Relaxed crystal structures

Mg2Rh (I4/mmm), relaxed in OFR2:
{"group": "I4/mmm", "cell": {"a": 3.168, "c": 9.89}, "sites": [["Mg", "4e", 0, 0, 0.3552], ["Rh", "2a", 0, 0, 0]]}
